Relaxed structures from a DFT study of Ni on Si's site at the 30° Shockley partial in Si (Fd-3m)

They can include metastable forms and reference structures, such as a clean host or a free molecule. Learned potentials proposed many of the starting structures, and made any amorphous part.

The defect in the dipole's cell (NiSi575, charge -1, net moment 1 μB), relaxed in r2SCAN:
576
Lattice="20.5541 -18.8822 0.9265 19.5229 18.8822 -0.7957 0 0 15.3992" pbc="T T T"
Si 11.99 9.031 -0.318
Si 27.571 9.818 -0.261
Si 25.392 6.664 -0.163
Si 25.366 9.014 -0.18
Si 14.23 9.814 -0.206
Si 14.25 12.183 -0.19
Si 16.554 3.533 -0.081
Si 23.241 3.527 -0.056
Si 16.501 5.889 -0.15
Si 23.18 5.88 -0.117
Si 18.727 6.668 -0.12
Si 18.706 9.026 -0.139
Si 20.93 9.807 -0.133
Si 20.936 12.164 -0.109
Si 23.156 12.948 -0.133
Si 16.491 12.96 -0.122
Si 16.542 15.322 -0.052
Si 23.188 15.305 -0.07
Si 21.031 2.741 -0.037
Si 18.787 16.108 -0.025
Si 12.38 -0.411 0.142
Si 18.924 -0.396 0.088
Si 14.553 0.389 0.071
Si 21.131 0.386 0.074
Si 28.011 0.425 0.084
Si 12.422 -2.779 0.266
Si 25.787 -2.731 0.273
Si 28.089 -6.658 0.408
Si 10.288 -6.035 0.434
Si 10.283 -3.727 0.435
Si 30.318 -5.831 0.509
Si 30.334 -3.443 0.459
Si 8.049 -6.731 0.555
Si 5.873 -2.774 0.668
Si 32.597 -2.696 0.76
Si 5.944 -0.393 0.844
Si 3.778 0.408 0.934
Si 32.651 -0.32 1.029
Si 39.513 -0.405 1.068
Si 37.312 0.399 1.113
Si 4.058 2.763 1.157
Si 6.328 3.529 1.24
Si 6.374 5.894 1.317
Si 33.089 3.609 1.409
Si 33.13 5.944 1.467
Si 8.624 6.648 1.518
Si 28.712 6.703 1.613
Si 28.692 9.043 1.633
Si 10.873 9.843 1.58
Si 9.182 -0.624 1.715
Si 30.972 2.635 1.684
Si 10.95 2.694 1.68
Si 13.136 5.88 1.681
Si 26.516 5.883 1.748
Si 15.355 9.033 1.733
Si 13.175 3.516 1.763
Si 26.575 3.528 1.811
Si 19.847 5.881 1.814
Si 15.367 6.67 1.759
Si 22.065 6.662 1.807
Si 22.039 9.016 1.788
Si 17.587 9.813 1.781
Si 24.256 9.797 1.753
Si 24.253 12.146 1.773
Si 17.6 12.173 1.804
Si 19.831 12.955 1.824
Si 17.686 2.744 1.867
Si 24.37 2.743 1.867
Si 19.904 3.526 1.875
Si 19.877 15.313 1.891
Si 22.105 16.106 1.877
Si 15.602 -0.399 2.044
Si 22.291 -0.398 1.987
Si 11.244 0.367 2.037
Si 17.809 0.391 2.009
Si 24.499 0.389 1.959
Si 17.953 -16.113 2.084
Si 20.18 -15.319 2.07
Si 20.236 -12.96 2.145
Si 20.187 -3.533 2.117
Si 15.728 -2.753 2.13
Si 22.406 -2.751 2.126
Si 29.158 -0.264 2.135
Si 15.818 -12.157 2.196
Si 22.467 -12.175 2.164
Si 15.823 -9.809 2.225
Si 22.49 -9.813 2.196
Si 18.038 -9.023 2.189
Si 24.724 -9.03 2.245
Si 18.019 -6.671 2.179
Si 24.724 -6.664 2.228
Si 13.571 -5.906 2.241
Si 20.237 -5.887 2.171
Si 13.529 -3.553 2.192
Si 26.947 -3.49 2.229
Si 11.388 -9.067 2.346
Si 26.958 -5.865 2.307
Si 9.168 -2.884 2.326
Si 29.184 -2.648 2.333
Si 29.199 -9.852 2.404
Si 11.376 -6.729 2.369
Si 31.441 -6.657 2.466
Si 6.942 -5.959 2.499
Si 6.959 -3.62 2.543
Ni 31.213 0.52 2.479
Si 33.683 -5.884 2.643
Si 33.713 -3.512 2.699
Si 7.25 0.365 2.692
Si 35.974 -2.755 2.796
Si 2.703 -0.407 2.851
Si 0.51 0.399 2.898
Si 36.108 -0.384 2.982
Si 33.891 0.449 3.026
Si 7.475 2.705 3.148
Si 34.176 2.794 3.286
Si 32.022 6.707 3.413
Si 9.746 3.432 3.536
Si 29.831 3.651 3.505
Si 9.752 5.824 3.477
Si 29.795 5.973 3.534
Si 11.991 9.032 3.532
Si 11.988 6.65 3.579
Si 14.227 9.823 3.642
Si 27.586 9.804 3.584
Si 14.321 2.736 3.73
Si 27.677 2.753 3.743
Si 16.497 5.884 3.7
Si 23.189 5.88 3.729
Si 18.724 6.666 3.73
Si 25.401 6.668 3.678
Si 18.706 9.024 3.708
Si 25.371 9.019 3.666
Si 20.931 9.807 3.715
Si 14.241 12.197 3.656
Si 20.942 12.165 3.737
Si 23.165 12.95 3.713
Si 16.484 12.967 3.726
Si 21.037 2.742 3.809
Si 16.548 3.526 3.77
Si 23.246 3.525 3.786
Si 16.527 15.33 3.793
Si 23.21 15.308 3.773
Si 18.77 16.112 3.824
Si 18.966 -0.395 3.925
Si 25.54 -0.397 3.928
Si 21.173 0.388 3.909
Si 27.722 0.383 3.882
Si 21.266 -16.115 3.987
Si 16.868 -15.311 4.032
Si 23.51 -15.322 4.015
Si 19.062 -2.749 4.031
Si 12.228 -0.429 4.047
Si 14.442 0.386 3.951
Si 16.911 -12.956 4.102
Si 23.571 -12.963 4.091
Si 19.13 -12.17 4.079
Si 19.145 -9.814 4.111
Si 21.368 -9.032 4.117
Si 21.354 -6.675 4.104
Si 16.904 -5.892 4.105
Si 23.579 -5.896 4.135
Si 16.853 -3.539 4.054
Si 23.537 -3.54 4.072
Si 12.416 -2.775 4.122
Si 25.756 -2.743 4.112
Si 25.814 -12.188 4.159
Si 12.507 -9.843 4.24
Si 25.842 -9.82 4.183
Si 14.711 -9.032 4.16
Si 14.693 -6.682 4.154
Si 28.082 -9.039 4.301
Si 28.092 -6.659 4.257
Si 10.245 -5.916 4.29
Si 10.225 -3.555 4.297
Si 30.341 -3.458 4.301
Si 8.047 -6.731 4.405
Si 30.329 -5.842 4.361
Si 5.914 -2.794 4.509
Si 32.61 -2.713 4.634
Si 6.124 -0.431 4.63
Si 3.915 0.391 4.735
Si 30.788 0.61 4.76
Si 39.43 -0.397 4.918
Si 32.866 -0.371 4.987
Si 37.215 0.403 4.958
Si 4.078 2.755 4.995
Si 6.342 3.519 5.073
Si 33.106 3.607 5.246
Si 6.383 5.888 5.158
Si 33.126 5.944 5.319
Si 30.904 2.854 5.399
Si 8.629 6.646 5.363
Si 10.874 9.842 5.432
Si 10.924 2.68 5.545
Si 13.128 5.869 5.534
Si 28.707 6.702 5.497
Si 28.692 9.042 5.501
Si 13.161 3.501 5.618
Si 26.506 5.895 5.604
Si 15.362 6.663 5.607
Si 15.353 9.028 5.577
Si 22.039 9.015 5.636
Si 17.587 9.81 5.627
Si 24.256 9.794 5.601
Si 24.249 12.143 5.626
Si 17.603 12.171 5.645
Si 17.691 2.745 5.713
Si 24.356 2.744 5.723
Si 19.908 3.526 5.722
Si 26.554 3.543 5.653
Si 19.849 5.881 5.661
Si 22.067 6.662 5.652
Si 19.835 12.955 5.667
Si 19.884 15.314 5.728
Si 22.114 16.108 5.714
Si 15.637 -0.4 5.85
Si 28.924 -0.37 5.789
Si 17.835 0.392 5.83
Si 17.934 -16.117 5.939
Si 20.167 -15.323 5.925
Si 22.258 -0.4 5.868
Si 24.455 0.39 5.85
Si 20.227 -12.964 5.996
Si 15.815 -12.159 6.043
Si 22.458 -12.177 6.016
Si 22.483 -9.817 6.046
Si 18.035 -9.026 6.041
Si 18.015 -6.673 6.033
Si 20.232 -5.89 6.023
Si 13.535 -3.557 6.04
Si 20.181 -3.535 5.969
Si 15.733 -2.754 5.971
Si 22.399 -2.753 5.978
Si 11.092 0.348 5.988
Si 15.819 -9.81 6.076
Si 24.716 -9.037 6.096
Si 24.712 -6.675 6.076
Si 13.576 -5.909 6.083
Si 26.914 -3.519 6.075
Si 11.388 -9.071 6.169
Si 11.379 -6.734 6.17
Si 26.944 -5.885 6.153
Si 29.144 -2.701 6.153
Si 29.2 -9.853 6.252
Si 31.443 -6.659 6.321
Si 9.143 -2.875 6.303
Si 6.937 -5.963 6.352
Si 6.942 -3.625 6.42
Si 33.686 -5.888 6.506
Si 33.72 -3.516 6.575
Si 2.75 -0.403 6.636
Si 7.09 0.393 6.643
Si 35.982 -2.758 6.66
Si 0.548 0.399 6.688
Si 36.12 -0.391 6.901
Si 9.141 -0.621 6.957
Si 33.91 0.431 6.992
Si 7.446 2.723 7.017
Si 34.146 2.787 7.152
Si 9.745 5.83 7.331
Si 32.024 6.718 7.269
Si 9.731 3.441 7.391
Si 29.845 3.557 7.397
Si 29.823 5.912 7.398
Si 11.985 6.648 7.43
Si 11.992 9.028 7.382
Si 27.572 9.816 7.433
Si 16.503 5.888 7.548
Si 25.389 6.668 7.533
Si 25.365 9.017 7.519
Si 14.232 9.813 7.491
Si 14.255 12.181 7.504
Si 14.335 2.736 7.577
Si 27.658 2.767 7.582
Si 16.557 3.531 7.618
Si 23.236 3.528 7.64
Si 23.178 5.881 7.582
Si 18.729 6.667 7.578
Si 18.707 9.025 7.557
Si 20.932 9.806 7.564
Si 20.936 12.164 7.587
Si 23.157 12.948 7.564
Si 16.497 12.956 7.573
Si 16.552 15.316 7.639
Si 23.189 15.305 7.625
Si 27.817 0.418 7.705
Si 21.027 2.741 7.663
Si 18.795 16.107 7.67
Si 21.279 -16.117 7.826
Si 12.382 -0.411 7.842
Si 18.923 -0.397 7.789
Si 25.617 -0.395 7.769
Si 14.556 0.389 7.772
Si 21.128 0.387 7.775
Si 16.85 -15.317 7.887
Si 23.521 -15.326 7.853
Si 23.576 -12.966 7.934
Si 19.125 -12.175 7.93
Si 16.845 -3.536 7.906
Si 23.534 -3.536 7.923
Si 19.054 -2.75 7.883
Si 16.902 -12.96 7.955
Si 25.82 -12.195 8.003
Si 19.143 -9.817 7.961
Si 25.843 -9.826 8.03
Si 14.706 -9.033 8.012
Si 21.367 -9.033 7.968
Si 14.683 -6.683 8.007
Si 21.354 -6.675 7.955
Si 16.894 -5.89 7.957
Si 23.58 -5.894 7.985
Si 12.423 -2.779 7.965
Si 25.758 -2.747 7.964
Si 12.491 -9.819 8.093
Si 28.082 -9.042 8.15
Si 28.086 -6.661 8.107
Si 10.288 -6.036 8.133
Si 10.284 -3.727 8.134
Si 30.322 -5.837 8.209
Si 30.323 -3.446 8.153
Si 8.049 -6.733 8.252
Si 5.874 -2.776 8.365
Si 32.595 -2.712 8.508
Si 5.942 -0.393 8.535
Si 3.775 0.409 8.621
Si 39.539 -0.406 8.745
Si 37.348 0.399 8.784
Si 32.805 -0.366 8.941
Si 4.059 2.762 8.854
Si 6.328 3.528 8.938
Si 6.374 5.893 9.016
Si 33.111 3.61 9.124
Si 33.129 5.949 9.174
Si 8.624 6.647 9.217
Si 28.701 6.721 9.321
Si 28.687 9.057 9.337
Si 10.875 9.84 9.279
Si 9.179 -0.624 9.414
Si 10.95 2.693 9.38
Si 30.903 2.877 9.362
Si 13.137 5.878 9.381
Si 15.358 9.028 9.429
Si 13.175 3.515 9.463
Si 26.554 3.543 9.513
Si 19.848 5.881 9.515
Si 26.507 5.896 9.451
Si 15.369 6.666 9.456
Si 22.067 6.662 9.508
Si 22.04 9.016 9.489
Si 17.59 9.809 9.479
Si 24.257 9.797 9.454
Si 24.252 12.147 9.473
Si 17.605 12.169 9.501
Si 19.835 12.953 9.521
Si 17.688 2.745 9.568
Si 24.356 2.745 9.57
Si 19.907 3.526 9.578
Si 19.884 15.311 9.588
Si 22.11 16.106 9.575
Si 15.606 -0.398 9.747
Si 22.275 -0.399 9.7
Si 28.825 -0.375 9.694
Si 11.242 0.366 9.737
Si 17.815 0.392 9.715
Si 24.477 0.391 9.677
Si 17.958 -16.115 9.78
Si 20.183 -15.32 9.767
Si 20.236 -12.962 9.843
Si 20.183 -3.534 9.818
Si 15.73 -2.753 9.83
Si 22.4 -2.752 9.828
Si 15.818 -12.157 9.897
Si 22.466 -12.179 9.862
Si 15.821 -9.808 9.926
Si 22.485 -9.819 9.895
Si 18.037 -9.025 9.889
Si 24.718 -9.04 9.944
Si 18.017 -6.672 9.879
Si 24.709 -6.677 9.926
Si 13.572 -5.904 9.941
Si 20.234 -5.889 9.872
Si 13.53 -3.551 9.892
Si 26.904 -3.525 9.93
Si 11.387 -9.064 10.048
Si 26.94 -5.889 10.006
Si 9.166 -2.884 10.024
Si 29.128 -2.705 10.015
Si 30.892 0.615 9.967
Si 29.2 -9.852 10.103
Si 11.376 -6.726 10.07
Si 31.449 -6.659 10.165
Si 6.943 -5.961 10.198
Si 6.958 -3.621 10.242
Si 33.699 -5.904 10.347
Si 33.742 -3.539 10.411
Si 7.243 0.364 10.39
Si 36.01 -2.772 10.498
Si 2.715 -0.407 10.543
Si 0.528 0.4 10.587
Si 36.289 -0.416 10.705
Si 34.126 0.387 10.776
Si 7.473 2.704 10.847
Si 34.199 2.766 10.994
Si 32.029 6.717 11.122
Si 9.745 3.431 11.235
Si 9.751 5.823 11.177
Si 11.991 9.029 11.232
Si 29.803 3.713 11.265
Si 29.791 6.022 11.253
Si 11.987 6.648 11.278
Si 14.232 9.809 11.341
Si 27.585 9.806 11.293
Si 14.321 2.736 11.43
Si 27.664 2.77 11.439
Si 16.497 5.885 11.4
Si 23.19 5.88 11.434
Si 18.724 6.666 11.43
Si 25.401 6.671 11.387
Si 18.706 9.025 11.409
Si 25.37 9.021 11.37
Si 20.931 9.807 11.415
Si 14.253 12.176 11.358
Si 20.942 12.166 11.438
Si 16.494 12.953 11.428
Si 23.165 12.95 11.414
Si 21.039 2.742 11.515
Si 16.548 3.526 11.471
Si 23.25 3.525 11.497
Si 16.546 15.313 11.498
Si 23.21 15.309 11.475
Si 18.786 16.106 11.525
Si 18.973 -0.393 11.636
Si 25.544 -0.394 11.647
Si 21.182 0.39 11.629
Si 27.719 0.404 11.605
Si 21.273 -16.115 11.683
Si 16.881 -15.313 11.731
Si 23.515 -15.322 11.713
Si 19.064 -2.747 11.734
Si 12.227 -0.428 11.746
Si 14.441 0.386 11.651
Si 16.916 -12.956 11.803
Si 23.574 -12.962 11.79
Si 19.135 -12.171 11.778
Si 19.146 -9.814 11.811
Si 21.369 -9.031 11.817
Si 21.353 -6.674 11.805
Si 16.906 -5.889 11.806
Si 23.579 -5.895 11.836
Si 16.854 -3.537 11.755
Si 23.533 -3.538 11.775
Si 12.415 -2.774 11.822
Si 25.754 -2.744 11.821
Si 25.816 -12.187 11.858
Si 12.509 -9.834 11.943
Si 25.843 -9.819 11.883
Si 14.714 -9.027 11.861
Si 14.695 -6.678 11.854
Si 28.084 -9.038 12
Si 28.094 -6.658 11.956
Si 10.243 -5.914 11.991
Si 10.223 -3.553 11.997
Si 30.346 -3.448 11.997
Si 8.045 -6.729 12.109
Si 30.332 -5.837 12.052
Si 5.914 -2.794 12.21
Si 32.636 -2.734 12.333
Si 6.121 -0.431 12.333
Si 3.911 0.39 12.44
Si 30.956 0.61 12.424
Si 39.5 -0.407 12.63
Si 33.016 -0.403 12.676
Si 37.316 0.399 12.681
Si 4.078 2.755 12.696
Si 6.342 3.518 12.773
Si 33.14 3.608 12.948
Si 6.383 5.888 12.858
Si 33.142 5.947 13.02
Si 30.941 2.859 13.097
Si 8.629 6.646 13.063
Si 10.873 9.844 13.13
Si 10.922 2.68 13.244
Si 13.127 5.869 13.234
Si 28.714 6.702 13.229
Si 28.694 9.044 13.213
Si 13.159 3.501 13.317
Si 26.513 5.892 13.31
Si 15.362 6.662 13.309
Si 15.354 9.026 13.281
Si 22.038 9.016 13.338
Si 17.588 9.808 13.331
Si 24.255 9.795 13.304
Si 24.248 12.144 13.328
Si 17.69 2.746 13.414
Si 24.371 2.743 13.433
Si 19.907 3.527 13.425
Si 26.571 3.54 13.375
Si 19.849 5.882 13.362
Si 22.066 6.663 13.354
Si 17.605 12.169 13.353
Si 19.836 12.953 13.371
Si 19.886 15.312 13.436
Si 22.115 16.107 13.419
Si 15.635 -0.4 13.55
Si 29.028 -0.341 13.46
Si 17.831 0.393 13.533
Si 17.956 -16.114 13.64
Si 20.181 -15.317 13.624
Si 22.294 -0.395 13.587
Si 24.508 0.392 13.591
Si 20.235 -12.959 13.696
Si 15.827 -12.152 13.743
Si 22.465 -12.172 13.716
Si 22.488 -9.811 13.746
Si 18.04 -9.022 13.741
Si 18.019 -6.669 13.734
Si 20.237 -5.886 13.725
Si 13.535 -3.555 13.74
Si 20.187 -3.53 13.672
Si 15.733 -2.753 13.671
Si 22.406 -2.749 13.685
Si 11.089 0.348 13.687
Si 15.825 -9.804 13.776
Si 24.722 -9.03 13.796
Si 24.72 -6.666 13.775
Si 13.576 -5.908 13.784
Si 26.931 -3.504 13.777
Si 11.388 -9.066 13.871
Si 11.378 -6.73 13.869
Si 26.954 -5.874 13.852
Si 29.168 -2.685 13.853
Si 29.2 -9.852 13.952
Si 31.443 -6.654 14.02
Si 9.142 -2.874 14.004
Si 6.935 -5.96 14.055
Si 6.941 -3.623 14.122
Si 33.693 -5.906 14.199
Si 33.733 -3.544 14.269
Si 7.086 0.393 14.346
Si 35.992 -2.767 14.353
Si 2.758 -0.404 14.354
Si 0.56 0.398 14.417
Si 36.185 -0.404 14.584
Si 9.139 -0.621 14.658
Si 33.996 0.418 14.67
Si 7.445 2.723 14.718
Si 34.169 2.783 14.857
Si 9.744 5.83 15.031
Si 32.032 6.721 14.966
Si 9.73 3.441 15.091
Si 29.853 5.867 15.106
Si 11.983 6.65 15.129
Si 29.921 3.494 15.155
Si 14.334 2.736 15.276
Si 27.71 2.756 15.288
Si 21.281 -16.116 15.531
Si 25.747 -0.376 15.499
Si 16.863 -15.312 15.583
Si 23.523 -15.325 15.555
Si 23.578 -12.964 15.635
Si 19.132 -12.169 15.63
Si 16.845 -3.535 15.606
Si 23.556 -3.522 15.624
Si 19.054 -2.749 15.583
Si 16.911 -12.955 15.655
Si 25.82 -12.193 15.704
Si 19.149 -9.811 15.661
Si 25.845 -9.824 15.731
Si 14.708 -9.031 15.711
Si 21.374 -9.026 15.668
Si 14.684 -6.682 15.706
Si 21.365 -6.667 15.655
Si 16.895 -5.889 15.656
Si 23.593 -5.882 15.686
Si 12.494 -9.817 15.79
Si 28.082 -9.04 15.85
